Relaxed surfaces of Ag3SbS4 (C2)

Miller indices refer to the conventional cell with roughly a = 12.4 Å, b = 5.6 Å, c = 6.0 Å, beta = 118.5°. A slab's termination, or an adsorbate's site, needn't be the most stable one. Unless it was free, the lattice is the bulk crystal's, which may come from another functional.

A (100) slab (9 Ag, 12 S and 3 Sb atoms), relaxed in r2SCAN+rVV10:
24
Lattice="5.6351 0 0 0 5.9808 0 0 0 30.3753" pbc="T T F"
Ag 2.398 0.066 8.063
S 0.926 1.893 8.168
S 3.898 4.252 8.203
Ag 5.359 0.04 9.553
Sb 2.412 3.06 9.62
S 3.724 1.57 10.939
S 0.982 4.318 11.055
Ag 2.042 0.214 12.237
Ag 4.947 2.967 12.611
S 3.833 4.892 13.711
S 0.967 1.641 13.964
Sb 5.265 0.112 15.188
Ag 2.843 3.102 15.188
S 0.967 4.563 16.411
S 3.833 1.312 16.664
Ag 4.947 3.237 17.764
Ag 2.042 0.01 18.138
S 0.982 1.886 19.32
S 3.724 4.634 19.437
Ag 5.359 0.184 20.822
Sb 2.412 3.145 20.755
S 3.898 1.952 22.172
S 0.926 4.312 22.208
Ag 2.398 0.157 22.312

A (110) slab (18 Ag, 24 S and 6 Sb atoms), relaxed in r2SCAN+rVV10 with the first 20 atoms held:
48
Lattice="6.8416 0 0 -1.6785 10.7899 0 0 0 29.4406" pbc="T T F"
Ag 4.509 1.116 12.214
Ag 0.249 6.511 12.214
S 2.145 0.231 12.4
S 4.727 5.626 12.4
Ag 1.759 2.62 12.844
Ag 4.341 8.015 12.844
S 6.079 2.382 13.744
S 1.819 7.777 13.744
Sb 4.8 4.292 14.373
Sb 0.54 9.687 14.373
S 2.606 3.639 14.991
S 5.188 9.034 14.991
Ag 5.621 0.396 15.124
Ag 1.361 5.791 15.124
S 3.322 0.072 16.112
S 5.904 5.467 16.112
Ag 2.189 2.226 17.227
Ag 4.77 7.621 17.227
S -0.175 1.341 17.414
S 2.406 6.736 17.414
S 2.527 9.906 7.325
S 0.137 4.627 7.375
Ag 6.334 0.113 7.764
S 3.652 6.574 8.292
S 1.377 1.347 8.544
Ag -0.758 6.556 8.636
Ag 3.869 1.181 8.663
Sb 2.669 8.477 9.242
Sb 0.229 3.35 9.27
S 4.918 2.743 10.143
Ag 3.656 4.916 10.075
S 0.473 8.076 10.062
Ag -0.717 10.3 10.194
S 3.83 9.623 10.998
S 1.397 4.341 11.09
Ag -0.519 3.754 17.914
Ag 1.939 9.118 17.945
S 3.764 3.443 18.746
S -0.592 8.862 18.818
Sb 6.728 0.078 19.439
Sb 2.453 5.338 19.362
S 2.724 10.546 19.937
Ag 5.705 6.795 19.998
Ag 2.694 1.788 20.133
S 0.3 4.765 20.078
Ag 3.036 8.362 20.732
S 3.602 6.153 21.28
S 0.81 0.97 21.353

A (001) slab (18 Ag, 24 S and 6 Sb atoms), relaxed in r2SCAN+rVV10:
48
Lattice="5.6351 0 0 0 12.469 0 0 0 30.2019" pbc="T T F"
S 4.23 8.44 7.82
S 1.366 2.284 7.869
Ag 5.23 0.763 8.195
S 1.051 5.906 8.926
S 3.439 11.925 9
Ag 2.552 9.44 9.181
Ag 5.458 3.789 9.267
Sb 5.257 7.594 9.718
Sb 2.382 1.432 9.85
S 3.67 3.192 10.774
S 0.814 9.369 10.81
Ag 4.754 11.209 11.004
Ag 1.905 5.035 11.089
S 0.855 0.699 11.526
S 3.825 6.813 11.483
Ag 2.847 8.946 12.473
Ag 5.622 2.829 12.592
S 3.784 11.157 13.32
S 0.982 4.987 13.389
Ag 2.03 0.69 13.7
Ag 4.835 6.99 13.71
S 3.733 2.402 14.416
S 0.968 8.646 14.404
Sb 2.437 4.259 15.129
Sb 5.254 10.475 15.073
S 3.785 6.087 15.798
S 0.916 12.331 15.786
Ag 4.848 1.574 16.502
Ag 2.018 7.744 16.492
S 3.799 9.747 16.813
S 0.966 3.576 16.882
Ag 2.804 11.904 17.61
Ag 0.03 5.788 17.729
S 3.673 1.566 18.676
S 1.007 7.92 18.719
Ag 4.723 9.699 19.113
Ag 1.936 3.525 19.198
S 3.632 5.364 19.392
S 0.853 11.542 19.428
Sb 5.2 0.832 20.352
Sb 2.439 7.14 20.483
Ag 2.64 10.944 20.935
Ag 5.37 5.293 21.021
S 0.621 2.808 21.202
S 3.869 8.827 21.276
Ag 2.412 1.502 22.007
S 4.183 12.449 22.333
S 1.412 6.293 22.382

A (20-1) slab (18 Ag, 24 S and 6 Sb atoms), relaxed in r2SCAN+rVV10:
48
Lattice="5.6351 0 0 0 12.5404 0 0 0 30.112" pbc="T T F"
S 0.546 3.798 7.778
S 3.496 10.018 7.892
Ag 5.201 11.604 8.282
S 3.689 6.243 8.988
S 1.405 0.298 9.09
Ag 2.25 2.826 9.091
Ag 4.879 8.365 9.267
Sb 5.201 4.593 9.722
Sb 2.417 10.795 9.86
S 3.966 2.801 10.736
S 1.101 8.993 10.679
Ag 5.408 0.705 10.961
Ag 2.775 6.99 11.183
S 0.832 5.379 11.597
S 3.786 11.457 11.682
Ag 2.491 3.722 12.657
Ag 5.521 9.848 12.764
S 0.958 1.648 13.064
S 3.819 7.934 13.23
Ag 4.719 5.595 13.389
Ag 1.991 11.956 13.406
S 3.807 3.854 14.867
S 1.109 10.186 14.926
Sb 5.228 1.945 14.985
Sb 2.41 8.202 15.127
S 0.99 6.293 15.245
S 3.927 12.5 15.186
Ag 1.902 4.552 16.723
Ag 4.809 10.731 16.706
S 1.001 2.212 16.882
S 3.775 8.498 17.048
Ag 2.703 0.299 17.348
Ag 5.309 6.425 17.455
S 0.968 11.23 18.43
S 3.649 4.768 18.515
Ag 5.593 3.157 18.929
Ag 2.591 9.442 19.151
S 3.919 1.154 19.433
S 1.148 7.346 19.376
Sb 5.234 11.892 20.252
Sb 2.383 5.554 20.39
Ag 2.062 1.781 20.845
Ag 5.067 7.321 21.021
S 4.223 9.849 21.022
S 0.872 3.904 21.124
Ag 2.383 11.083 21.83
S 0.679 0.129 22.22
S 3.363 6.349 22.334
